Relaxed point defects in CeSrCu2O4 (C2/c)

Each is one defect in a periodic cell, named by the atoms that it adds and removes. Nearby atoms may have rearranged, and its site needn't be the most stable one. Unless it was free, the lattice is the bulk crystal's, which may come from another functional.

One O vacancy (Ce8Cu16O31Sr8, charge +2), loosely relaxed in r2SCAN:
63
Lattice="-2.2994 7.4905 6.0221 -2.2994 -7.4905 6.0221 9.7804 0 6.1666" pbc="T T T"
O -0.387 0.775 3.796
O -0.344 -2.627 3.931
Cu 1.287 0.925 4.426
Sr -1.631 -4.672 4.501
Ce -1.707 -0.991 4.473
Cu 1.307 -2.779 4.612
Sr 4.331 -0.922 4.584
O 2.927 1.115 5.093
O 2.964 -2.979 5.268
O -1.53 -0.901 6.811
O 4.507 2.954 6.835
O -1.545 6.713 6.773
O -1.591 -4.875 7.015
O -1.518 2.567 7.005
O 4.483 -1.145 7.073
Cu 0.159 6.555 7.341
Cu 0.148 -1.049 7.457
Ce -2.819 0.865 7.541
Cu 6.168 2.783 7.51
Cu 0.081 -4.732 7.647
Ce 3.146 -2.827 7.581
Sr 3.137 0.91 7.588
Ce 3.197 4.66 7.623
Cu 6.136 -0.99 7.733
Ce 9.142 0.954 7.703
Cu 0.126 2.748 7.701
O 1.806 -1.157 8.128
O 1.781 6.368 8.063
O 7.81 2.643 8.245
O 1.755 -4.553 8.262
O 7.821 -0.815 8.343
O 1.794 2.957 8.332
O 3.367 -3.013 9.878
O -2.632 0.693 9.894
O 3.444 4.547 9.909
O 3.288 -6.3 10.108
O 3.41 1.16 10.081
Cu 5.063 -2.869 10.448
Cu 5.159 4.689 10.436
Ce 1.889 -4.643 10.567
Sr 2.178 -0.936 10.628
Cu -0.962 0.75 10.557
Ce 2.051 2.803 10.618
Sr 7.973 2.649 10.712
Cu 4.94 -6.396 10.778
Cu 5.038 0.974 10.787
O 6.726 -2.686 11.098
O 0.7 1.055 11.126
O 6.86 4.826 11.073
O 0.528 -2.842 11.342
O 6.625 -6.617 11.379
Cu -0.777 -1.525 11.445
O 6.699 0.728 11.427
O 2.277 2.938 12.903
O 2.242 -1.14 13.149
Sr 6.758 -2.868 13.477
Cu 3.951 2.707 13.53
Sr 0.894 0.928 13.637
Sr 6.887 4.631 13.656
Cu 3.875 -1.046 13.856
O 5.604 2.509 14.211
O 5.568 -0.92 14.491
Ce 5.57 -0.779 16.725

One Sr vacancy (Ce8Cu16O32Sr7, charge -2), loosely relaxed in r2SCAN:
63
Lattice="-2.2994 7.4905 6.0221 -2.2994 -7.4905 6.0221 9.7804 0 6.1666" pbc="T T T"
Ce -0.568 0.946 1.498
O -0.304 0.794 3.836
O -0.337 -2.639 3.993
Ce -1.703 -0.94 4.543
Cu 1.361 0.958 4.474
Sr -1.69 2.861 4.461
Sr 4.313 -0.921 4.59
Cu 1.298 -2.786 4.668
O 3.01 1.122 5.143
O 2.972 -2.948 5.305
O -1.384 -0.605 6.756
O -1.51 6.662 6.806
O -1.418 -5.098 6.93
O 4.531 2.961 6.889
O -1.526 2.623 6.999
O 4.522 -1.132 7.07
Cu 0.237 -0.893 7.434
Cu 0.167 6.494 7.426
Ce -2.872 0.907 7.519
Cu 6.186 2.69 7.537
Sr -2.87 4.662 7.52
Ce 3.185 -2.807 7.607
Sr 3.192 0.919 7.603
Ce 3.153 4.676 7.581
Cu 0.161 -4.8 7.652
Cu 0.122 2.753 7.672
Cu 6.175 -1 7.769
O 1.864 -1.132 8.143
O 1.819 6.357 8.126
O 1.813 -4.527 8.308
O 7.769 2.397 8.254
O 1.799 2.932 8.305
O 7.853 -0.826 8.386
O -2.624 0.825 9.834
O 3.363 -2.944 9.915
O 3.359 4.543 9.889
O 3.323 -6.371 10.05
O 3.34 1.125 10.071
O -2.703 -2.568 10.271
Cu 5.07 -2.733 10.413
Cu -0.962 0.994 10.472
Cu 5.032 4.71 10.526
Ce 2.019 -4.679 10.614
Sr 2.014 -0.924 10.61
Ce 2.017 2.803 10.611
Cu 4.975 -6.532 10.713
Sr 8.023 -4.632 10.729
Cu 4.994 0.988 10.74
Cu -1.034 -2.743 10.794
O 6.741 -2.566 10.933
O 0.691 1.129 11.145
O 6.67 4.857 11.195
O 0.672 -2.945 11.299
O 6.638 -6.695 11.353
O 6.66 0.823 11.372
O 2.239 2.935 12.914
O 2.172 -1.137 13.077
Cu 3.919 2.764 13.539
Sr 0.851 0.918 13.609
Cu 3.798 -0.897 13.787
O 5.566 2.626 14.212
O 5.419 -0.602 14.459
Ce 5.742 -0.938 16.672

One Ce vacancy (Ce7Cu16O32Sr8, charge -4), loosely relaxed in r2SCAN:
63
Lattice="-2.2994 7.4905 6.0221 -2.2994 -7.4905 6.0221 9.7804 0 6.1666" pbc="T T T"
O -0.342 -2.663 3.971
O -0.417 0.725 4.276
Sr -1.7 2.795 4.478
Sr 4.31 -0.926 4.581
Cu 1.278 -2.813 4.684
Cu 1.281 0.918 4.683
O 3.008 1.108 5.098
O 2.967 -2.951 5.291
O -1.263 6.357 6.623
O -1.237 -4.412 6.788
O -1.536 -0.778 6.869
O 4.406 2.898 6.872
O 4.397 -1.096 7.033
O -1.535 2.65 7.041
Cu 0.353 6.347 7.312
Cu 0.312 -4.468 7.541
Sr -2.873 -2.894 7.53
Cu 0.133 -1.001 7.478
Sr -2.87 4.772 7.521
Ce 3.132 -2.811 7.603
Sr 3.079 0.92 7.571
Ce 3.19 4.681 7.595
Cu 0.11 2.789 7.699
Cu 6.019 3.023 7.651
Cu 5.975 -1.153 7.878
O 1.791 -1.135 8.159
O 1.929 6.399 8.16
O 1.921 -4.596 8.33
O 1.788 2.959 8.316
O 7.575 3.07 8.392
O 7.594 -1.14 8.562
O -2.571 0.823 9.789
O 3.357 -2.919 9.903
O 3.359 4.541 9.907
O -2.632 -2.646 10
O 3.319 1.113 10.038
O 3.323 -6.388 10.102
Cu 5.051 -6.578 10.509
Cu 5.042 -2.746 10.506
Cu -0.924 0.985 10.458
Cu 5.05 4.682 10.51
Ce 2.016 -4.683 10.612
Ce -4.014 -0.95 10.559
Sr 2.012 -0.934 10.611
Ce 2.016 2.822 10.608
Sr 8.031 -4.702 10.706
Cu -1.011 -2.746 10.712
Ce 8.049 -0.946 10.655
Cu 4.957 0.98 10.761
O 6.664 -2.648 11.219
O 0.712 1.116 11.185
O 6.67 4.832 11.221
O 0.674 -2.921 11.317
O 6.605 0.822 11.428
O 2.237 2.961 12.9
O 2.238 -1.134 13.063
Cu 3.917 2.793 13.515
Cu 3.897 -1.002 13.741
Sr 0.949 0.916 13.652
Ce 6.905 0.944 13.693
O 5.564 2.655 14.169
O 5.566 -0.777 14.349
O 4.451 0.723 16.935

One Cu vacancy (Ce8Cu15O32Sr8, charge -1), loosely relaxed in r2SCAN:
63
Lattice="-2.2994 7.4905 6.0221 -2.2994 -7.4905 6.0221 9.7804 0 6.1666" pbc="T T T"
Ce -0.571 0.915 1.558
O -0.444 0.718 3.747
O -0.394 -2.649 3.974
Ce -1.705 -0.917 4.481
Sr -1.62 2.799 4.533
Sr 4.233 -0.882 4.566
Cu 1.241 -2.846 4.662
O 3.094 1.228 5.13
O 2.919 -2.965 5.294
O -1.505 -0.792 6.82
O -1.509 6.653 6.813
O -1.53 -4.887 7.007
O -1.527 2.609 7.029
O 4.548 2.984 6.967
O 4.453 -1.126 7.056
Cu 0.183 6.461 7.38
Sr -2.859 -2.825 7.521
Cu 0.145 -0.994 7.494
Ce -2.872 0.923 7.532
Cu 0.141 -4.703 7.611
Ce 3.139 -2.812 7.609
Sr 3.13 0.942 7.575
Cu 6.221 2.807 7.59
Ce 3.182 4.696 7.612
Cu 6.107 -0.993 7.719
Cu 0.11 2.784 7.728
O 1.806 -1.121 8.14
O 1.82 6.371 8.097
O 7.887 2.636 8.211
O 1.797 -4.543 8.28
O 7.79 -0.846 8.33
O 1.792 2.966 8.325
O -2.66 0.802 9.838
O 3.384 -2.942 9.894
O 3.374 4.579 9.922
O 3.392 -6.395 10.047
O -2.659 -2.592 10.017
O 3.376 1.148 10.087
Cu -0.978 0.989 10.442
Cu 5.059 -2.751 10.512
Cu 5.064 4.727 10.516
Ce 2.002 -4.727 10.636
Sr 2.04 -0.917 10.616
Ce 2.028 2.825 10.611
Cu 5.034 -6.558 10.731
Sr 8.027 -4.671 10.688
Cu -1.023 -2.682 10.738
Cu 5.026 1.013 10.772
O 0.68 1.137 11.109
O 6.708 -2.602 11.195
O 6.726 4.841 11.178
O 6.691 -6.714 11.408
O 0.649 -2.908 11.356
O 6.693 0.826 11.409
O 2.234 2.953 12.906
O 2.22 -1.103 13.105
Cu 3.906 2.755 13.528
Sr 0.86 0.93 13.612
Sr 6.882 4.646 13.678
Cu 3.867 -0.973 13.792
O 5.552 2.596 14.215
O 5.545 -0.809 14.406
Ce 5.749 -0.942 16.71

One interstitial O atom (Ce8Cu16O33Sr8, charge -2), loosely relaxed in r2SCAN:
65
Lattice="-2.2994 7.4905 6.0221 -2.2994 -7.4905 6.0221 9.7804 0 6.1666" pbc="T T T"
Ce -0.536 0.946 1.494
O -0.315 0.812 3.817
O -0.326 -2.619 3.965
Sr -1.634 -4.664 4.528
Ce -1.663 -0.941 4.516
Cu 1.36 0.97 4.47
Sr -1.693 2.84 4.507
Sr 4.385 -0.896 4.64
Cu 1.309 -2.765 4.669
O 2.997 1.121 5.167
O 2.972 -2.93 5.32
O 0.708 4.576 6.687
O -1.501 -0.839 6.821
O -1.537 6.731 6.776
O 4.478 2.99 6.907
O -1.522 -4.833 7.013
O -1.558 2.554 6.975
O 4.539 -1.137 7.13
Cu 0.155 6.488 7.443
Cu 0.174 -1.003 7.456
Ce -2.854 0.93 7.526
Cu 6.162 2.805 7.538
Sr -2.779 4.659 7.508
Ce 2.753 4.712 7.477
Ce 3.172 -2.808 7.613
Sr 3.218 0.927 7.643
Cu 0.13 2.795 7.637
Cu 0.136 -4.694 7.694
Cu 6.19 -1.006 7.793
O 1.833 -1.121 8.119
O 7.833 2.596 8.18
O 1.819 -4.527 8.309
O 1.797 6.57 8.274
O 7.879 -0.82 8.382
O 1.776 2.746 8.461
O -2.619 0.764 9.835
O 3.446 -2.919 9.892
O -2.752 -2.589 9.905
O 3.341 4.544 9.871
O 3.388 -6.325 10.122
O 3.404 1.077 10.131
Cu 5.134 -2.761 10.479
Cu -0.942 0.947 10.484
Cu 5.029 4.699 10.495
Sr 2.03 -0.924 10.633
Ce 2.073 2.797 10.633
Ce 2.026 -4.654 10.655
Cu -1.098 -2.786 10.678
Cu 5.039 -6.464 10.766
Cu 5.057 0.932 10.756
O 0.698 -2.955 11.102
O 6.779 -2.63 11.166
O 0.698 1.13 11.183
O 6.68 4.852 11.197
O 6.718 -6.639 11.368
O 6.739 0.78 11.36
O 2.286 2.972 12.962
O 2.108 -1.189 13.095
Cu 3.958 2.815 13.6
Sr 6.842 -2.825 13.65
Cu 3.776 -1.013 13.747
Sr 0.914 0.923 13.665
O 5.468 -0.769 14.349
O 5.616 2.647 14.25
Ce 5.732 -0.956 16.67

One interstitial Sr atom (Ce8Cu16O32Sr9, charge +2), loosely relaxed in r2SCAN:
65
Lattice="-2.2994 7.4905 6.0221 -2.2994 -7.4905 6.0221 9.7804 0 6.1666" pbc="T T T"
Ce -0.596 0.905 1.56
O -0.363 0.737 3.822
O -0.373 -2.733 4.101
Sr 3.954 -0.796 4.394
Cu 1.279 1.078 4.464
Ce -1.675 -1.015 4.576
Sr -1.718 2.767 4.582
Cu 1.282 -2.866 4.751
O 2.925 1.3 5.117
O 3.002 -2.924 5.275
Sr 6.838 -1.701 6.06
O -1.52 6.679 6.841
O -1.463 -0.853 6.869
O 4.601 3.067 6.879
O -1.519 -4.981 7.029
O -1.408 2.477 7.036
O 4.67 -1.081 7.069
Cu 0.198 6.596 7.349
Cu 0.241 -0.951 7.436
Sr -2.808 -2.886 7.586
Ce 3.207 -2.732 7.574
Ce -2.82 0.873 7.569
Sr 3.257 0.999 7.565
Ce 3.194 4.781 7.558
Cu 0.156 -4.759 7.656
Cu 0.241 2.696 7.694
Cu 6.204 2.953 7.689
Sr -2.512 4.556 7.707
O 1.853 6.482 8.006
O 1.913 -1.046 8.062
O 1.834 -4.471 8.269
O 7.86 2.599 8.261
O 1.892 3.03 8.322
O 7.731 -0.916 8.363
Cu 5.814 -0.855 8.607
Cu 5.49 4.526 9.683
O 3.432 -2.869 9.873
O -2.619 0.754 9.885
O 3.571 4.704 9.931
O 3.452 1.167 10.048
O 3.282 -6.368 10.084
O -2.685 -2.675 10.086
Cu 5.111 -2.634 10.474
Cu -0.928 1.04 10.473
Ce 2.031 -4.587 10.584
Ce -3.979 -0.992 10.569
Sr 2.03 -0.837 10.565
Cu 5.109 0.806 10.614
Ce 2.137 2.871 10.587
Cu 4.944 -6.468 10.706
Sr 7.997 -4.742 10.712
Cu -1.015 -2.766 10.718
O 0.746 1.262 11.099
O 6.641 4.842 11.203
O 0.686 -2.866 11.286
O 6.721 -2.65 11.252
O 6.53 -6.864 11.447
O 6.713 0.699 11.422
O 2.41 3.093 12.893
O 2.261 -1.066 13.074
Sr 0.965 1.013 13.591
Cu 4.045 2.838 13.581
Cu 3.865 -1.096 13.87
O 5.691 2.632 14.224
O 5.556 -0.856 14.448

One interstitial Cu atom (Ce8Cu17O32Sr8, charge +1), loosely relaxed in r2SCAN:
65
Lattice="-2.2994 7.4905 6.0221 -2.2994 -7.4905 6.0221 9.7804 0 6.1666" pbc="T T T"
Ce -0.44 0.987 1.577
O -0.388 0.802 3.855
O -0.398 -2.619 4.083
Cu 1.283 0.974 4.509
Sr 4.322 -0.925 4.609
Cu 1.248 -2.763 4.783
O 2.955 1.122 5.124
O 2.949 -2.948 5.325
Cu 7.826 -0.988 6.055
O -1.508 -0.798 6.787
O -1.4 6.736 6.812
O -1.467 2.544 6.94
O 4.584 2.942 6.883
O -1.49 -4.839 6.954
O 4.512 -1.13 7.125
Cu 0.176 -0.99 7.404
Cu 0.271 6.551 7.432
Sr -2.857 -2.817 7.513
Cu 6.271 2.763 7.487
Cu 0.172 -4.701 7.611
Ce 3.176 -2.819 7.615
Sr 3.182 0.917 7.611
Cu 0.179 2.707 7.619
Ce 3.204 4.675 7.602
Sr -2.577 4.621 7.659
Cu 6.172 -1.032 7.758
O 1.817 -1.145 8.105
O 1.896 6.371 8.141
O 7.919 -0.86 8.224
O 7.919 2.597 8.178
O 1.824 -4.561 8.295
O 1.819 2.946 8.303
O -2.655 0.84 9.826
O 3.36 -2.953 9.92
O 3.391 4.511 9.907
O -2.708 -2.66 10.029
O 3.339 -6.336 10.097
O 3.328 1.115 10.104
Cu 5.035 -2.763 10.534
Ce -3.898 -0.912 10.542
Cu -0.993 1.03 10.482
Ce 1.976 -4.679 10.612
Sr 7.987 -4.659 10.649
Sr 1.968 -0.928 10.605
Ce 2.002 2.804 10.619
Cu 5.035 4.678 10.583
Cu -1.062 -2.802 10.726
Ce 8.028 -0.943 10.677
Sr 7.961 2.82 10.669
Cu 4.967 -6.483 10.792
Cu 4.976 0.954 10.766
O 6.689 -2.602 11.193
O 0.657 1.145 11.158
O 0.617 -2.96 11.337
O 6.658 4.958 11.339
O 6.637 -6.758 11.442
O 6.655 0.772 11.371
O 2.3 2.971 12.912
O 2.256 -1.154 13.094
Cu 3.997 2.835 13.505
Sr 0.952 0.919 13.638
Ce 6.916 0.946 13.664
Cu 3.897 -0.985 13.781
O 5.653 2.674 14.181
O 5.563 -0.795 14.44

Sr in place of one Ce atom (Ce7Cu16O32Sr9, charge -2), loosely relaxed in r2SCAN:
64
Lattice="-2.2994 7.4905 6.0221 -2.2994 -7.4905 6.0221 9.7804 0 6.1666" pbc="T T T"
O -0.351 -2.646 3.984
O -0.367 0.76 4.015
Ce -1.712 -0.938 4.499
Sr -1.713 2.822 4.505
Sr 4.31 -0.92 4.584
Cu 1.306 0.945 4.607
Cu 1.282 -2.791 4.679
O 3.005 1.127 5.14
O 2.963 -2.952 5.294
O -1.398 6.536 6.713
O -1.5 -0.777 6.832
O -1.439 -4.687 6.892
O 4.505 2.951 6.884
O -1.521 2.616 7.031
O 4.46 -1.135 7.051
Cu 0.175 -0.967 7.439
Cu 0.256 6.4 7.365
Sr -2.87 -2.84 7.523
Sr -2.868 4.684 7.523
Cu 0.174 -4.58 7.586
Ce 3.146 -2.811 7.603
Sr 3.184 0.922 7.611
Cu 6.157 2.914 7.603
Ce 3.179 4.679 7.603
Sr 9.204 0.943 7.667
Cu 0.13 2.76 7.694
Cu 6.076 -1.096 7.821
O 1.824 -1.113 8.129
O 1.867 6.36 8.143
O 1.825 -4.541 8.308
O 7.773 2.808 8.286
O 1.809 2.936 8.309
O 7.732 -0.96 8.468
O -2.624 0.815 9.796
O 3.371 -2.933 9.905
O 3.368 4.542 9.91
O -2.655 -2.615 10.019
O 3.325 -6.37 10.06
O 3.343 1.12 10.083
Cu -0.963 0.983 10.435
Cu 5.056 -2.746 10.505
Cu 5.051 4.704 10.521
Cu 5.025 -6.555 10.589
Ce 2.019 -4.683 10.605
Sr 2.01 -0.919 10.605
Ce 2.016 2.808 10.606
Sr 8.042 -4.669 10.674
Cu -1.019 -2.747 10.715
Cu 4.988 0.975 10.773
O 0.68 1.127 11.134
O 6.702 -6.735 11.171
O 6.695 -2.612 11.193
O 6.688 4.847 11.208
O 0.664 -2.936 11.32
O 6.651 0.811 11.409
O 2.219 2.937 12.906
O 2.202 -1.117 13.083
Cu 3.901 2.766 13.518
Sr 0.848 0.921 13.611
Ce 6.903 0.933 13.687
Cu 3.853 -0.97 13.765
O 5.555 2.624 14.173
O 5.53 -0.78 14.369
Ce 5.749 -0.939 16.703

Sr in place of one Cu atom (Ce8Cu15O32Sr9, charge +1), loosely relaxed in r2SCAN:
64
Lattice="-2.2994 7.4905 6.0221 -2.2994 -7.4905 6.0221 9.7804 0 6.1666" pbc="T T T"
Ce -0.519 0.91 1.494
O -0.524 0.824 3.788
O -0.408 -2.648 3.958
Cu 1.223 -2.878 4.649
Sr 4.166 -0.892 4.562
O 2.887 -2.988 5.322
O 3.043 1.218 5.254
Sr 0.803 1.754 5.472
O -1.382 -0.763 6.717
O -1.376 2.54 6.828
O -1.438 6.68 6.755
O 4.605 3.04 6.916
O -1.453 -4.935 6.964
O 4.572 -1.204 7.011
Cu 0.244 6.505 7.342
Cu 0.27 -0.932 7.395
Cu 6.323 2.869 7.376
Sr -2.711 -2.849 7.526
Ce -2.819 0.898 7.497
Sr -2.738 4.633 7.488
Cu 0.197 -4.738 7.611
Ce 3.197 -2.806 7.615
Cu 6.25 -1.085 7.601
Ce 3.18 4.694 7.609
Sr 3.53 0.906 7.753
Cu 0.006 2.807 7.995
O 1.915 -1.035 8.072
O 7.949 2.646 8.05
O 1.862 6.389 8.082
O 1.84 -4.55 8.312
O 7.901 -0.874 8.266
O 1.798 2.871 8.292
O -2.644 0.765 9.793
O 3.361 -2.908 9.927
O 3.296 4.58 9.907
O 3.365 -6.402 10.113
O -2.793 -2.776 10.06
O 3.293 1.082 10.187
Cu -0.985 1.028 10.432
Sr 7.564 2.823 10.459
Ce 2.077 -4.698 10.641
Sr 8.02 -4.696 10.631
Cu 5.02 -2.759 10.603
Ce 7.993 -0.975 10.575
Sr 1.887 -0.935 10.582
Ce 1.996 2.805 10.63
Cu 4.931 4.846 10.583
Cu -1.124 -2.748 10.705
Cu 5.01 -6.55 10.799
Cu 4.895 0.862 10.917
O 6.701 -2.639 11.217
O 0.636 1.161 11.172
O 6.602 4.958 11.207
O 0.536 -3.027 11.327
O 6.702 -6.721 11.379
O 6.606 0.71 11.416
O 2.295 2.972 12.917
O 2.246 -1.166 13.064
Cu 4.004 2.781 13.466
Sr 0.973 0.917 13.648
Cu 3.93 -1.019 13.68
O 5.664 2.598 14.128
O 5.603 -0.851 14.347
Ce 5.732 -0.956 16.668

Cu in place of one Sr atom (Ce8Cu17O32Sr7, charge -1), loosely relaxed in r2SCAN:
64
Lattice="-2.2994 7.4905 6.0221 -2.2994 -7.4905 6.0221 9.7804 0 6.1666" pbc="T T T"
Ce -0.525 0.934 1.496
O -0.364 0.832 3.797
O -0.382 -2.59 4.014
Cu 1.305 1.011 4.437
Sr -1.674 -4.668 4.54
Sr -1.702 2.881 4.466
Ce -1.718 -0.907 4.566
Sr 4.28 -0.909 4.582
Cu 1.265 -2.748 4.702
O 2.961 1.148 5.112
O 2.942 -2.941 5.32
O -1.336 -0.557 6.711
O -1.524 6.673 6.826
O -1.365 -5.139 6.931
O 4.504 2.93 6.921
O -1.551 2.645 6.989
O 4.519 -1.117 7.071
Cu 0.267 -0.892 7.406
Cu 0.167 6.51 7.422
Ce -2.861 0.914 7.525
Cu 6.194 2.825 7.519
Ce 3.198 -2.809 7.622
Sr 3.153 0.925 7.602
Ce 3.149 4.683 7.611
Cu 0.216 -4.84 7.667
Cu 0.099 2.782 7.666
Cu 6.164 -0.968 7.771
O 7.893 2.76 8.132
O 1.823 6.381 8.111
O 1.867 -1.146 8.159
O 1.853 -4.542 8.333
O 1.772 2.948 8.309
O 7.829 -0.783 8.411
O -2.601 0.822 9.829
O 3.389 -2.935 9.916
O 3.359 4.554 9.917
O 3.358 -6.378 10.12
O 3.339 1.145 10.08
O -2.677 -2.576 10.327
Ce -4.004 -0.94 10.489
Cu -0.943 0.987 10.488
Cu 5.04 4.721 10.537
Ce 2.033 -4.686 10.627
Cu 5.04 -2.766 10.591
Sr 2.027 -0.913 10.626
Ce 1.999 2.815 10.608
Cu 4.995 1.003 10.742
Cu 5.013 -6.512 10.794
Cu -1.002 -2.739 10.849
O 0.701 1.131 11.179
O 6.686 4.88 11.196
O 0.71 -2.945 11.323
O 6.685 -2.63 11.328
O 6.692 -6.689 11.388
O 6.666 0.821 11.356
Cu 6.067 -3.506 12.838
O 2.263 2.954 12.908
O 2.214 -1.163 13.107
Cu 3.936 2.782 13.543
Sr 0.919 0.916 13.654
Sr 6.897 4.675 13.691
Cu 3.872 -0.993 13.773
O 5.576 2.632 14.232
O 5.496 -0.661 14.429

Cu in place of one Ce atom (Ce7Cu17O32Sr8, charge -3), loosely relaxed in r2SCAN:
64
Lattice="-2.2994 7.4905 6.0221 -2.2994 -7.4905 6.0221 9.7804 0 6.1666" pbc="T T T"
O -0.398 -2.622 3.961
O -0.421 0.746 4.282
Sr -1.689 2.826 4.528
Sr 4.257 -0.951 4.583
Ce -1.709 -0.926 4.558
Cu 1.215 -2.832 4.691
Cu 1.276 0.923 4.73
O 2.999 1.104 5.165
O 2.912 -2.989 5.291
O -1.258 6.367 6.637
O -1.196 -4.243 6.753
O -1.529 -0.761 6.883
O 4.483 2.924 6.905
O 4.431 -1.148 7.038
O -1.515 2.659 7.041
Cu 0.364 6.343 7.319
Cu 0.326 -4.42 7.539
Sr -2.878 -2.847 7.54
Cu 0.151 -1.01 7.468
Sr -2.848 4.767 7.523
Ce 3.125 -2.829 7.607
Sr 3.171 0.906 7.63
Ce -2.872 0.965 7.563
Cu 6.146 2.869 7.577
Ce 3.198 4.664 7.622
Cu 0.144 2.791 7.682
Cu 6.062 -1.074 7.777
O 1.812 -1.121 8.147
Cu 7.765 0.911 8.116
O 7.795 2.737 8.239
O 1.942 6.39 8.161
O 1.917 -4.638 8.349
O 1.821 2.924 8.312
O 7.731 -0.907 8.414
O -2.593 0.858 9.822
O 3.345 -2.926 9.916
O 3.349 4.527 9.937
O -2.651 -2.638 10.004
O 3.308 -6.418 10.142
O 3.315 1.088 10.088
Cu 5.029 -2.719 10.508
Cu -0.945 0.988 10.505
Cu 5.033 4.675 10.549
Ce 2.012 -4.704 10.626
Ce -4.019 -0.912 10.582
Sr 1.971 -0.939 10.61
Ce 1.998 2.795 10.611
Cu 5.011 -6.596 10.655
Sr 7.984 -4.685 10.731
Cu -1.025 -2.76 10.728
Cu 4.946 0.967 10.821
O 6.719 -6.762 11.066
O 6.653 -2.575 11.201
O 0.696 1.102 11.219
O 6.676 4.824 11.202
O 0.656 -2.957 11.341
O 6.613 0.838 11.458
O 2.248 2.961 12.905
O 2.252 -1.162 13.057
Cu 3.928 2.83 13.528
Cu 3.905 -0.991 13.726
Sr 0.993 0.899 13.681
O 5.568 2.681 14.195
O 5.554 -0.758 14.373
